Relaxed point defects in Sr2TiO4 (I4/mmm)

Each is one defect in a periodic cell, named by the atoms that it adds and removes. Nearby atoms may have rearranged, and its site needn't be the most stable one. Unless it was free, the lattice is the bulk crystal's, which may come from another functional.

V in place of one Ti atom (O36Sr18Ti8V, atomic moments summing to 0.9 μB), loosely relaxed in r2SCAN:
63
Lattice="-5.8329 -5.8329 -6.2925 -5.8329 5.8329 -6.2925 5.8329 -5.8329 -6.2925" pbc="T T T"
O -7.768 -3.896 -14.58
O -3.896 -3.896 -14.58
Sr -1.942 -5.835 -14.412
Sr -5.832 -1.947 -14.418
Sr -1.943 -1.945 -14.405
O -1.949 -7.771 -12.586
O -3.897 -5.836 -12.586
Ti -7.774 -3.891 -12.586
O -5.832 -3.904 -12.585
Ti -3.889 -3.891 -12.586
O -1.949 -3.902 -12.586
O -7.771 -1.955 -12.586
O -3.893 -1.955 -12.585
O -5.831 -0.003 -12.585
Ti -3.878 -0.002 -12.585
O -1.943 -0.002 -12.586
Sr -1.943 -5.834 -10.761
Sr -5.833 -1.947 -10.754
Sr -1.944 -1.947 -10.766
O 0.002 -0.007 -10.672
O 0.001 -7.793 -10.597
O -3.894 -3.896 -10.591
O 0.001 -3.885 -10.597
O -7.782 -0.003 -10.598
O -3.88 -0.004 -10.598
O -1.949 -5.836 -8.28
O 1.952 -5.837 -8.28
O -5.831 -1.96 -8.282
O -1.935 -1.943 -8.288
O 1.937 -1.943 -8.287
O -5.832 1.95 -8.282
Sr -3.888 -3.891 -8.112
Sr 0.002 -3.892 -8.125
Sr 3.89 -3.891 -8.112
Sr -3.887 -0.001 -8.119
Sr 0.002 -0.003 -8.134
Sr -3.887 3.887 -8.112
V -5.832 -5.832 -6.292
O -3.887 -5.834 -6.293
Ti -1.953 -5.835 -6.293
O -5.832 -3.889 -6.293
O -1.937 -3.884 -6.293
O 1.939 -3.884 -6.294
Ti -5.832 -1.954 -6.293
O -3.882 -1.939 -6.293
Ti -1.941 -1.946 -6.294
O 0.001 -1.935 -6.293
Ti 1.943 -1.946 -6.293
O -5.832 -0.005 -6.293
O -1.933 -0.003 -6.293
O -3.882 1.93 -6.293
Ti -5.831 1.956 -6.293
O -5.832 3.881 -6.293
Sr -3.886 -3.889 -4.474
Sr 0.002 -3.891 -4.462
Sr 3.888 -3.889 -4.474
Sr -3.887 -0.001 -4.468
Sr 0.002 -0.003 -4.453
Sr -3.885 3.886 -4.474
O -1.936 -1.945 -4.299
O 1.939 -1.944 -4.299
O -1.936 1.937 -4.299
O 0.002 -0.006 -1.916

V in place of one Ti atom (O96Sr48Ti23V, charge +1), loosely relaxed in r2SCAN:
168
Lattice="-11.6657 7.7772 0 -11.6657 -7.7772 0 0 7.7772 12.585" pbc="T T T"
V -11.667 -7.77 0.001
O -17.499 -3.887 0
Ti -15.556 -3.885 -0.001
O -13.604 -3.903 0
Ti -11.666 -3.872 -0.001
O -9.728 -3.903 -0.001
Ti -7.776 -3.885 -0.001
O -5.833 -3.887 0
O -11.666 -1.956 -0.001
O -19.456 -1.937 0
O -15.552 -1.944 0
O -7.78 -1.944 0
O -3.876 -1.936 0
O -21.453 0.001 -0.001
Ti -19.431 0.002 -0.001
O -17.511 0.002 0
Ti -15.549 0.002 0
O -13.609 0.001 -0.001
Ti -11.666 0.005 -0.001
O -9.723 0.001 0
Ti -7.784 0.002 0
O -5.821 0.002 0
Ti -3.902 0.002 0
O -1.878 0.001 -0.001
O -19.456 1.94 -0.001
O -15.553 1.947 -0.001
O -7.779 1.947 -0.001
O -3.875 1.94 -0.001
O -11.666 1.958 0
Ti -15.555 3.889 -0.001
O -13.605 3.904 -0.001
Ti -11.666 3.884 0
O -9.727 3.904 -0.001
Ti -7.777 3.889 -0.001
O -11.666 5.897 0
Sr -17.498 -1.948 1.836
Sr -13.62 -1.942 1.835
Sr -9.712 -1.943 1.835
Sr -5.834 -1.949 1.836
Sr -13.618 1.946 1.834
Sr -9.714 1.947 1.834
Sr -21.377 1.956 1.833
Sr -17.498 1.953 1.836
Sr -5.834 1.953 1.836
Sr -1.955 1.956 1.833
Sr -13.619 5.826 1.832
Sr -9.713 5.827 1.832
O -11.665 7.777 1.912
O -15.551 -3.891 1.986
O -11.666 -3.925 1.977
O -7.781 -3.891 1.985
O -19.479 0.003 1.978
O -15.564 0.001 1.983
O -11.666 0 1.98
O -7.768 0.001 1.982
O -3.852 0.003 1.978
O -15.552 3.894 1.985
O -11.666 3.924 1.979
O -7.78 3.894 1.985
O -13.609 -1.943 4.299
O -9.722 -1.943 4.299
O -21.394 1.94 4.298
O -17.499 1.946 4.3
O -13.61 1.947 4.299
O -9.722 1.947 4.299
O -5.833 1.946 4.3
O -1.938 1.94 4.298
O -17.499 5.836 4.3
O -13.603 5.841 4.298
O -9.729 5.841 4.298
O -5.833 5.836 4.3
Sr -11.666 -3.893 4.468
Sr -15.558 0.002 4.466
Sr -11.666 0.002 4.47
Sr -7.774 0.002 4.466
Sr -19.44 3.891 4.465
Sr -15.557 3.891 4.465
Sr -11.666 3.895 4.469
Sr -7.775 3.891 4.464
Sr -3.892 3.891 4.465
Sr -15.55 7.779 4.466
Sr -11.666 7.78 4.469
Sr -7.782 7.779 4.467
Ti -13.608 -1.942 6.29
O -11.666 -1.941 6.293
Ti -9.724 -1.942 6.29
O -17.499 0.002 6.292
O -13.61 0.002 6.292
O -9.722 0.002 6.292
O -5.833 0.002 6.292
O -19.445 1.947 6.291
Ti -17.499 1.945 6.292
O -15.553 1.947 6.293
Ti -13.608 1.946 6.29
O -11.666 1.945 6.293
Ti -9.724 1.946 6.29
O -7.779 1.946 6.293
Ti -5.833 1.945 6.292
O -3.887 1.947 6.291
O -21.385 3.891 6.292
O -17.499 3.891 6.292
O -13.613 3.891 6.292
O -9.719 3.891 6.292
O -5.833 3.891 6.292
O -1.947 3.891 6.292
O -19.445 5.835 6.293
Ti -17.499 5.836 6.292
O -15.553 5.834 6.291
Ti -13.608 5.835 6.294
O -11.666 5.836 6.292
Ti -9.724 5.835 6.294
O -7.779 5.834 6.291
Ti -5.833 5.836 6.292
O -3.887 5.834 6.293
O -13.61 7.779 6.293
O -9.722 7.779 6.293
Ti -13.608 9.723 6.294
O -11.666 9.722 6.292
Ti -9.723 9.723 6.294
Sr -15.55 0.002 8.118
Sr -11.665 0.001 8.115
Sr -7.782 0.002 8.118
Sr -19.44 3.892 8.119
Sr -15.557 3.89 8.12
Sr -11.666 3.886 8.116
Sr -7.775 3.89 8.12
Sr -3.891 3.892 8.119
Sr -15.558 7.779 8.118
Sr -11.666 7.779 8.114
Sr -7.774 7.779 8.118
Sr -11.666 11.674 8.116
O -17.499 1.946 8.284
O -13.603 1.94 8.286
O -9.729 1.94 8.286
O -5.833 1.946 8.284
O -21.394 5.841 8.286
O -17.499 5.836 8.284
O -13.61 5.834 8.285
O -9.722 5.834 8.285
O -5.833 5.836 8.284
O -1.938 5.841 8.286
O -13.61 9.724 8.285
O -9.722 9.725 8.285
O -15.552 3.888 10.599
O -11.666 3.851 10.607
O -7.781 3.888 10.599
O -19.478 7.779 10.606
O -15.564 7.78 10.602
O -11.666 7.778 10.604
O -7.768 7.779 10.602
O -3.853 7.779 10.606
O -15.552 11.671 10.599
O -11.666 11.701 10.606
O -7.78 11.671 10.599
O -11.666 -0.002 10.67
Sr -17.498 5.829 10.748
Sr -13.62 5.834 10.749
Sr -9.712 5.835 10.749
Sr -5.834 5.828 10.748
Sr -17.499 9.729 10.748
Sr -13.618 9.725 10.75
Sr -9.714 9.724 10.75
Sr -5.834 9.729 10.748
Sr -13.621 1.956 10.751
Sr -9.711 1.954 10.751
Sr -21.38 5.828 10.753
Sr -1.952 5.827 10.753
O -11.666 1.877 12.583

Bi in place of one Ti atom (BiO36Sr18Ti8, charge +1), loosely relaxed in r2SCAN:
63
Lattice="-5.8329 -5.8329 -6.2925 -5.8329 5.8329 -6.2925 5.8329 -5.8329 -6.2925" pbc="T T T"
O -3.87 -3.875 -14.577
Sr -5.828 -5.834 -14.388
Sr -1.953 -5.84 -14.433
Sr -5.829 -1.956 -14.433
Sr -2.002 -1.999 -14.44
O -1.947 -7.766 -12.584
Ti 0.001 -7.728 -12.582
O -3.897 -5.835 -12.586
O 0 -5.837 -12.581
O -5.832 -3.908 -12.586
Ti -3.893 -3.896 -12.586
O -1.948 -3.906 -12.588
O -7.756 -1.954 -12.588
O -3.907 -1.953 -12.584
O -5.831 -0.003 -12.585
Ti -3.94 -0.003 -12.585
O -2.023 -0.003 -12.583
Sr -5.829 -5.836 -10.783
Sr -1.957 -5.834 -10.74
Sr -9.658 -2 -10.732
Sr -5.836 -1.956 -10.737
Sr -1.999 -2.003 -10.731
O 0.001 -7.758 -10.603
O -3.87 -3.875 -10.595
O 0.001 -3.911 -10.605
O -7.752 -0.002 -10.602
O -3.913 -0.002 -10.601
O 0.003 -0.007 -10.516
O -1.915 -5.837 -8.278
O 1.921 -5.834 -8.278
O -1.959 -1.96 -8.284
O 1.959 -1.963 -8.284
O -5.83 -1.921 -8.273
O -5.833 1.911 -8.276
O -1.96 1.956 -8.284
Sr -0.001 -3.884 -8.14
Sr -3.831 -3.836 -8.149
Sr 3.835 -3.834 -8.15
Sr -3.881 -0.004 -8.138
Sr -3.831 3.831 -8.146
O -3.806 -5.835 -6.297
Ti -1.89 -5.835 -6.295
O -1.925 -3.885 -6.294
O 1.928 -3.884 -6.295
O -5.832 -3.817 -6.293
O -3.883 -1.933 -6.292
Ti -1.938 -1.943 -6.293
O 0.001 -1.931 -6.294
Ti 1.94 -1.942 -6.293
O -1.932 -0.003 -6.293
Ti -5.831 1.888 -6.293
O -3.883 1.925 -6.292
Ti -1.938 1.938 -6.293
O -5.83 3.81 -6.302
Bi -5.831 5.829 -6.293
Sr 0.002 -3.884 -4.448
Sr -3.828 -3.837 -4.438
Sr 3.83 -3.837 -4.438
Sr -3.875 -0.004 -4.447
O -1.957 -1.962 -4.301
O 1.961 -1.964 -4.301
O -1.959 1.954 -4.301
O -0.004 0.002 -2.071

Bi in place of one Ti atom (BiO36Sr18Ti8, charge -1), loosely relaxed in r2SCAN:
63
Lattice="-5.8329 -5.8329 -6.2925 -5.8329 5.8329 -6.2925 5.8329 -5.8329 -6.2925" pbc="T T T"
O -7.793 -3.846 -14.547
O -3.869 -3.848 -14.545
Sr -5.828 -1.967 -14.457
Sr -1.937 -5.762 -14.407
Sr -1.915 -1.956 -14.401
Bi 0.003 -11.469 -12.575
Ti -3.879 -7.775 -12.576
O -1.948 -7.777 -12.603
O -3.87 -5.834 -12.556
Ti -7.776 -3.865 -12.561
O -5.831 -3.926 -12.557
Ti -3.886 -3.867 -12.56
O 0.002 -5.797 -12.466
O -1.953 -3.877 -12.549
Ti 0.002 -3.871 -12.522
O -7.687 -1.954 -12.548
O -3.969 -1.953 -12.546
O -0.003 -1.993 -12.517
Ti -7.718 -0.016 -12.548
O -5.831 0.027 -12.458
Ti -3.944 -0.019 -12.546
Sr -1.923 -5.854 -10.769
Sr -5.833 -5.828 -10.76
O 0 -8.066 -10.713
Sr -5.829 -1.948 -10.687
Sr -1.903 -1.909 -10.712
O -3.817 -7.819 -10.573
O -3.87 -3.889 -10.582
O -7.835 0.037 -10.581
O -3.831 0.04 -10.579
O 0.003 -3.878 -10.541
O 0 -0.189 -10.285
O -5.83 -1.368 -8.386
O -1.773 -5.837 -8.311
O 1.782 -5.834 -8.309
Sr -3.652 -3.9 -8.195
Sr 3.657 -3.906 -8.192
O -1.931 -1.978 -8.247
O 1.933 -1.978 -8.247
O -5.833 1.959 -8.248
Sr -0.002 -3.91 -8.106
Sr -3.89 0.073 -8.115
Sr -3.919 3.871 -8.108
Sr -0.001 0 -8.008
O -5.834 -3.571 -7.218
O -3.706 -5.889 -6.431
O 3.713 -5.877 -6.419
Ti -5.831 -1.914 -6.448
O -1.905 -3.88 -6.273
O 1.904 -3.879 -6.276
O -3.885 -1.947 -6.312
Ti -1.95 -1.94 -6.282
O -1.963 -0.001 -6.263
O -3.878 1.959 -6.257
O 0 -1.915 -6.218
Sr -3.905 -0.022 -4.476
Sr 0.003 -3.859 -4.423
Sr -3.808 -3.845 -4.395
Sr 3.809 -3.849 -4.398
Sr -3.93 3.925 -4.424
O -2.016 -1.988 -4.282
O -1.963 1.948 -4.29
O -0.001 -0.303 -2.156

Bi in place of one Ti atom (BiO36Sr18Ti8, atomic moments summing to 0.9 μB), loosely relaxed in r2SCAN:
63
Lattice="-5.8329 -5.8329 -6.2925 -5.8329 5.8329 -6.2925 5.8329 -5.8329 -6.2925" pbc="T T T"
O -5.829 -5.656 -16.7
O -7.803 -3.856 -14.561
O -3.861 -3.856 -14.561
Sr -1.922 -5.82 -14.417
Sr -1.957 -1.983 -14.425
Sr -5.831 -1.941 -14.436
Ti -3.889 -7.768 -12.573
O -1.953 -7.761 -12.586
O -3.893 -5.826 -12.573
Ti -7.779 -3.875 -12.593
O -5.831 -3.902 -12.59
Ti -3.884 -3.876 -12.593
O -1.95 -3.908 -12.561
O -7.75 -1.948 -12.574
O -3.911 -1.947 -12.574
O 0.001 -5.829 -12.539
Ti 0.001 -3.926 -12.539
O -0.001 -2.055 -12.461
O -5.831 -0.008 -12.532
Sr -5.831 -5.809 -10.792
Sr -1.953 -5.834 -10.747
Sr -9.661 -1.967 -10.737
Sr -2.003 -1.968 -10.736
Sr -5.832 -1.943 -10.736
O 0.001 -7.896 -10.638
O -3.856 -7.796 -10.591
O 0.002 -3.956 -10.562
O -7.792 -3.864 -10.582
O -3.872 -3.864 -10.582
O -7.78 0.02 -10.589
O -3.885 0.02 -10.588
O -1.844 -5.83 -8.297
O 1.849 -5.829 -8.297
O 1.947 -1.95 -8.285
O -1.945 -1.95 -8.285
O -5.832 -1.696 -8.333
O -5.832 1.944 -8.258
Sr 0.001 -3.881 -8.128
Sr -3.77 -3.832 -8.15
Sr 3.774 -3.834 -8.148
Sr -3.908 0.012 -8.124
Sr 0.001 -0.001 -8.061
Sr -3.873 3.849 -8.132
O -5.83 -3.725 -6.71
O -3.741 -5.815 -6.355
O 3.744 -5.811 -6.35
Bi -5.831 -5.79 -6.301
Ti -1.884 -5.827 -6.29
Ti 1.887 -5.827 -6.29
O -1.89 -3.871 -6.296
O 1.891 -3.87 -6.296
Ti -5.832 -1.902 -6.303
O -3.877 -1.928 -6.293
Ti -1.942 -1.935 -6.28
O 0.001 -1.903 -6.263
O -1.938 0.007 -6.28
O -3.881 1.925 -6.269
Sr -3.877 0 -4.454
Sr 0.001 -3.872 -4.437
Sr -3.814 -3.85 -4.423
Sr 3.816 -3.85 -4.424
O -1.974 -1.964 -4.299
O 0 -0.229 -2.159

Ga in place of one Ti atom (GaO36Sr18Ti8, charge -1), relaxed in r2SCAN:
63
Lattice="-5.8329 -5.8329 -6.2925 -5.8329 5.8329 -6.2925 5.8329 -5.8329 -6.2925" pbc="T T T"
O -3.886 -3.889 -14.576
Sr -1.93 -5.837 -14.408
Sr -9.749 -1.915 -14.407
Sr -5.83 -1.938 -14.412
Sr -1.912 -1.92 -14.41
O -1.946 -7.772 -12.586
O -3.886 -5.836 -12.585
O -5.831 -3.895 -12.585
Ti -3.885 -3.888 -12.586
O -1.946 -3.9 -12.586
O -7.772 -1.952 -12.587
O -3.891 -1.952 -12.585
O -9.7 -0.002 -12.584
O -5.833 -0.004 -12.586
Ti -3.868 -0.003 -12.584
O -1.967 -0.004 -12.586
Sr -1.932 -5.835 -10.762
Sr -9.746 -1.917 -10.762
Sr -5.835 -1.936 -10.761
Sr -1.913 -1.92 -10.762
O 0.001 -7.767 -10.587
O -3.886 -3.889 -10.595
O 0.002 -3.904 -10.587
O -7.763 -0.002 -10.586
O -3.901 -0.003 -10.585
O 0 -0.003 -10.562
O -1.926 -5.837 -8.294
O 1.932 -5.838 -8.293
O -5.829 -1.936 -8.293
O -1.945 -1.95 -8.284
O 1.946 -1.949 -8.283
O -5.83 1.927 -8.293
O -1.945 1.943 -8.283
Sr -3.916 -3.924 -8.116
Sr 0.001 -3.902 -8.117
Sr 3.92 -3.919 -8.118
Sr -3.898 -0.004 -8.115
Sr 0.002 -0.002 -8.121
Ti -1.966 -5.836 -6.295
O -5.832 -3.87 -6.293
O -1.939 -3.888 -6.292
O 1.942 -3.888 -6.294
Ti -5.832 -1.969 -6.292
Ti -1.945 -1.951 -6.294
Ti 1.948 -1.952 -6.293
O -3.884 -1.939 -6.294
O 0.002 -1.945 -6.292
O -5.831 -0.002 -6.292
O -1.944 -0.003 -6.293
O -3.884 1.932 -6.293
Ti -1.944 1.945 -6.294
Ti -5.831 1.968 -6.295
O -5.831 3.868 -6.293
Sr -3.916 -3.919 -4.469
Sr 0.003 -3.904 -4.469
Sr 3.916 -3.918 -4.469
Sr -3.895 -0.004 -4.471
Sr -0.002 -0.002 -4.465
O -1.944 -1.953 -4.303
O 1.945 -1.949 -4.302
O -1.947 1.946 -4.302
O -0.002 -0.002 -2.028
Ga 0 -0.001 -0.001

Ga in place of one Ti atom (GaO36Sr18Ti8, charge +1), loosely relaxed in r2SCAN:
63
Lattice="-5.8329 -5.8329 -6.2925 -5.8329 5.8329 -6.2925 5.8329 -5.8329 -6.2925" pbc="T T T"
O -5.832 -5.081 -16.991
O -3.9 -7.729 -14.618
O -3.856 -3.906 -14.574
Sr -5.833 -5.768 -14.427
Sr -1.967 -5.829 -14.413
Sr -9.712 -1.948 -14.433
Sr -5.832 -1.942 -14.433
Sr -1.954 -1.949 -14.434
O -1.932 -7.875 -12.584
O -3.868 -5.851 -12.605
O -5.832 -3.958 -12.602
Ti -3.886 -3.887 -12.598
O -1.937 -3.914 -12.593
Ti 0.001 -3.838 -12.573
O -7.756 -1.973 -12.598
O -3.909 -1.973 -12.597
O -9.718 -0.045 -12.582
O -5.832 -0.036 -12.62
O -1.947 -0.045 -12.581
Ti 0.001 -7.694 -12.508
O 0.001 -1.939 -12.395
O 0 -10.012 -11.964
Sr -1.962 -5.816 -10.758
Sr -9.618 -1.977 -10.787
Sr -2.045 -1.979 -10.787
Sr -5.834 -1.956 -10.741
O 0.001 -7.622 -10.601
O 0.001 -4.022 -10.617
O -3.858 -3.871 -10.607
O -7.745 -0.012 -10.59
O -3.919 -0.014 -10.59
O -1.952 -5.866 -8.297
O 1.953 -5.865 -8.296
O -5.834 -5.784 -8.348
O -1.933 -1.894 -8.326
O -1.975 1.928 -8.282
O -5.833 2.041 -8.265
O -5.832 -2.277 -8.176
Sr -3.874 -3.923 -8.135
Sr 0 -3.901 -8.148
Sr 3.875 -3.92 -8.135
Sr -3.866 0.006 -8.119
O -5.832 -0.04 -6.424
Ti -1.952 -5.839 -6.331
Ti 1.954 -5.839 -6.331
O -1.905 -3.898 -6.338
O 1.906 -3.898 -6.338
O -3.899 -2.042 -6.293
Ti -1.93 -1.935 -6.334
O 0.001 -1.935 -6.341
Ti 1.931 -1.936 -6.333
O -1.963 -0.018 -6.312
O -3.895 1.919 -6.3
Ti -1.946 1.947 -6.305
Sr 0.001 -3.906 -4.485
Sr -3.87 0.015 -4.467
Sr 0.001 -0.024 -4.482
Sr -3.681 -3.841 -4.445
Sr 3.682 -3.842 -4.445
O -1.909 -1.949 -4.328
O 1.911 -1.949 -4.328
O -1.973 1.96 -4.314
Ga 0.001 -0.108 -0.198

La in place of one Ti atom (LaO36Sr18Ti8, charge -1), loosely relaxed in r2SCAN:
63
Lattice="-5.8329 -5.8329 -6.2925 -5.8329 5.8329 -6.2925 5.8329 -5.8329 -6.2925" pbc="T T T"
O -7.814 -3.842 -14.565
O -3.845 -3.847 -14.566
Sr -9.656 -1.939 -14.458
Sr -1.969 -1.891 -14.451
Sr -1.953 -5.852 -14.429
Sr -5.832 -1.907 -14.428
Sr -5.821 -5.832 -14.268
O -1.954 -7.742 -12.574
O -3.881 -5.819 -12.584
O -5.83 -3.861 -12.574
Ti -3.867 -3.899 -12.608
O -1.949 -3.911 -12.577
O -7.779 -1.943 -12.567
O -3.89 -1.941 -12.57
O -0.011 -5.844 -12.49
Ti -7.729 -0.034 -12.532
O -5.836 0.035 -12.523
Ti -3.936 -0.034 -12.528
La 0.03 -0.052 -12.443
Sr -5.82 -5.83 -10.822
Sr -1.973 -9.66 -10.722
Sr -1.941 -5.848 -10.748
Sr -5.832 -1.995 -10.741
Sr -1.968 -2.037 -10.691
O -3.853 -7.798 -10.585
O 0.011 -7.809 -10.569
O -7.82 -3.837 -10.598
O -3.859 -3.841 -10.597
O 0.01 -3.828 -10.594
O -7.858 -0.019 -10.594
O -3.875 -0.03 -10.574
O -0.053 -0.093 -10.214
O -1.753 -5.864 -8.346
O 1.821 -5.85 -8.314
O -1.986 -1.99 -8.265
O 1.979 -1.991 -8.265
O -5.832 -1.836 -8.303
O -5.842 1.709 -8.327
Sr -3.878 -3.855 -8.161
Sr -0.007 -3.964 -8.126
Sr 3.897 -3.911 -8.147
Sr -3.884 -0.009 -8.13
O -3.664 -5.711 -6.575
O -5.797 3.655 -6.549
O 3.689 -5.696 -6.412
O -5.806 -3.7 -6.354
O -1.883 -3.863 -6.256
O 1.872 -3.863 -6.254
Ti -1.942 -1.981 -6.303
Ti 1.951 -1.985 -6.309
Ti -5.831 -1.897 -6.309
O -3.873 -1.88 -6.289
O 0.001 -1.905 -6.274
O -1.925 0.011 -6.286
Ti -5.832 1.862 -6.333
O -3.875 1.885 -6.288
Ti -1.956 1.929 -6.306
Sr -3.888 -0.018 -4.454
Sr 0.001 -3.866 -4.445
Sr -3.849 -3.801 -4.427
Sr -3.865 3.761 -4.394
O -1.993 -1.977 -4.294
O -0.105 0.044 -2.26

La in place of one Ti atom (LaO36Sr18Ti8, charge +1), loosely relaxed in r2SCAN:
63
Lattice="-5.8329 -5.8329 -6.2925 -5.8329 5.8329 -6.2925 5.8329 -5.8329 -6.2925" pbc="T T T"
O -5.831 -4.614 -16.669
O -3.897 -7.743 -14.634
O -3.759 -3.849 -14.577
Sr -5.833 -2.006 -14.509
Sr -5.831 -5.765 -14.401
Sr -2.019 -5.736 -14.428
Sr -1.88 -1.895 -14.449
O -5.832 -3.872 -12.667
O -1.945 -7.907 -12.617
Ti -3.916 -7.717 -12.602
Ti 0 -7.699 -12.573
O -3.855 -5.82 -12.62
O -1.928 -3.921 -12.584
Ti -7.801 -3.821 -12.624
Ti -3.863 -3.821 -12.624
O 0.001 -1.966 -12.558
O -7.783 -1.937 -12.638
O -3.881 -1.938 -12.638
O -5.832 -0.132 -12.626
Sr -5.832 -5.754 -10.856
Sr -1.939 -5.803 -10.812
Sr -5.832 -1.952 -10.794
Sr -9.686 -1.868 -10.843
Sr -1.979 -1.869 -10.843
O 0.001 -7.757 -10.703
O -3.89 -7.745 -10.655
O 0.001 -4.063 -10.654
O -7.793 -3.831 -10.652
O -3.872 -3.83 -10.652
O -7.651 -0.005 -10.563
O -4.012 -0.005 -10.563
O -0.002 -0.269 -10.483
O -1.908 -5.815 -8.337
O 1.907 -5.815 -8.337
Sr -3.562 -3.795 -8.285
Sr 3.562 -3.795 -8.285
O -1.934 -1.91 -8.341
O -5.832 2.004 -8.313
O -2.072 1.984 -8.286
Sr 0 -3.803 -8.205
Sr -3.95 3.938 -8.157
Sr -3.813 0.097 -8.135
O -5.832 -2.937 -7.889
O -5.832 -0.1 -6.602
La -5.832 -5.272 -6.535
Ti -1.87 -5.803 -6.387
Ti 1.87 -5.804 -6.388
O -1.798 -3.875 -6.346
O 1.798 -3.875 -6.346
O -3.887 -2.074 -6.326
Ti -1.916 -1.884 -6.311
O 0.001 -1.862 -6.343
O -1.976 0.013 -6.329
O -3.904 1.911 -6.291
Ti -5.832 2.059 -6.33
O -3.725 -5.772 -6.226
O 3.726 -5.773 -6.227
Sr 0.001 -3.898 -4.475
Sr -3.892 0.029 -4.52
Sr -3.546 -3.836 -4.393
Sr 3.546 -3.837 -4.393
O -1.941 -1.912 -4.363
O 0.001 -0.249 -2.279

La in place of one Ti atom (LaO36Sr18Ti8, charge +3), loosely relaxed in r2SCAN:
63
Lattice="-5.8329 -5.8329 -6.2925 -5.8329 5.8329 -6.2925 5.8329 -5.8329 -6.2925" pbc="T T T"
O -7.712 -3.912 -14.563
Sr -9.324 -2.11 -14.604
O -3.76 -7.803 -14.51
O -3.93 -3.886 -14.5
Sr -2.316 -1.916 -14.5
Sr -1.987 -5.886 -14.415
Sr -5.804 -5.835 -14.39
Sr -5.851 -1.974 -14.357
Ti -3.82 -7.816 -12.567
O -3.716 -5.838 -12.565
O -1.887 -3.656 -12.607
O -2.056 -0.082 -12.634
O -1.836 -8.036 -12.524
Ti 0.047 -7.753 -12.516
O -0.088 -5.833 -12.476
Ti -0.024 -4.007 -12.468
O -5.849 -3.875 -12.502
Ti -3.886 -3.892 -12.535
O -7.904 -1.872 -12.547
O -4.004 -1.941 -12.542
O -5.909 -0.013 -12.518
Ti -3.919 -0.004 -12.544
Sr -2.005 -5.878 -10.68
Sr -5.854 -1.947 -10.716
O -3.821 -7.792 -10.625
O -3.816 -3.901 -10.626
O -0.006 -3.689 -10.644
Sr -9.591 -2.012 -10.556
Sr -2.095 -1.934 -10.633
O -8.024 0.041 -10.628
O -3.936 0.003 -10.57
O 0.029 -7.739 -10.546
O -0.068 -0.363 -10.479
O -5.837 -5.577 -8.46
O 1.787 -5.839 -8.269
O -5.833 1.719 -8.346
O -2.175 -5.784 -8.169
Sr -3.895 -3.735 -8.245
O -5.813 -1.884 -8.212
O -1.98 -1.906 -8.227
Sr 3.948 -3.961 -8.1
Sr 0.035 -3.829 -8.105
Sr -3.818 -0.015 -8.096
O -5.826 3.116 -7.865
La -5.741 5.2 -6.461
O 1.891 -3.914 -6.277
O -1.821 -3.832 -6.255
Ti -1.917 -1.928 -6.29
O 0.055 -1.886 -6.307
O -1.975 0.043 -6.255
O -3.96 2.04 -6.313
Ti -1.866 -5.754 -6.244
O -4.286 -4.788 -6.216
O -3.878 -1.908 -6.246
Ti -1.931 1.93 -6.214
O -5.582 -4.03 -6.149
Sr 4.022 -4.093 -4.467
Sr 0.056 -3.776 -4.5
Sr 0.036 -0.041 -4.476
Sr -3.844 0.008 -4.424
Sr -3.771 -3.687 -4.285
O -1.931 -1.892 -4.294
O -2.013 1.976 -4.29

La in place of one Ti atom (LaO36Sr18Ti8, atomic moments summing to 0.9 μB), relaxed in r2SCAN:
63
Lattice="-5.8329 -5.8329 -6.2925 -5.8329 5.8329 -6.2925 5.8329 -5.8329 -6.2925" pbc="T T T"
O -3.879 -3.876 -14.59
O -7.819 -3.829 -14.601
Sr -1.883 -9.778 -14.443
Sr -5.79 -5.841 -14.406
Sr -1.974 -5.841 -14.429
Sr -5.797 -1.988 -14.42
Sr -1.886 -1.907 -14.439
O -1.951 -7.757 -12.615
O -3.884 -5.844 -12.597
O -1.955 -3.95 -12.612
O -5.831 -3.876 -12.627
Ti -3.864 -3.886 -12.606
O 0.002 -2.149 -12.569
O -7.818 -1.953 -12.593
O -3.888 -1.955 -12.632
La -11.294 -0.011 -12.556
O -9.278 -0.005 -11.434
Sr -5.793 -1.977 -10.804
Sr -1.933 -1.916 -10.787
Sr -1.989 -5.846 -10.733
O -3.987 -0.011 -10.659
O -0.019 -7.653 -10.57
O -0.014 -4.011 -10.577
O -3.88 -3.855 -10.638
O -7.354 -0.009 -10.531
O -0.385 -0.016 -10.373
O 1.924 -5.839 -8.343
O -1.984 -2.022 -8.307
O 1.958 -1.976 -8.298
O -5.82 -1.941 -8.324
O -5.816 1.909 -8.328
Sr -3.881 -3.716 -8.235
Sr -3.893 -0.001 -8.182
Sr -3.875 3.69 -8.24
O -2.453 -5.841 -8.141
Sr 0.03 -3.859 -8.128
O -0.047 -5.842 -6.485
Ti 1.983 -5.84 -6.358
O 3.816 -5.826 -6.366
O -5.865 -0.01 -6.361
O -1.888 -0.004 -6.38
Ti -1.901 -5.84 -6.313
O -1.983 -3.893 -6.298
O 1.931 -3.894 -6.337
O 0.002 -1.97 -6.337
Ti 1.957 -1.966 -6.315
Ti -5.861 -1.877 -6.334
Ti -1.943 -1.939 -6.346
O -3.874 -1.838 -6.318
O -3.88 1.84 -6.312
Ti -5.85 1.857 -6.326
Ti -1.934 1.924 -6.343
O -5.771 -3.699 -6.235
Sr 0.001 -0.009 -4.561
Sr 0.039 -3.872 -4.51
Sr 3.903 -3.932 -4.494
Sr -3.892 -0.009 -4.488
Sr -3.855 -3.57 -4.386
Sr -3.852 3.562 -4.382
O 1.957 -1.99 -4.346
O -1.94 -1.924 -4.334
O -1.946 1.912 -4.336
O -0.043 0.008 -2.236
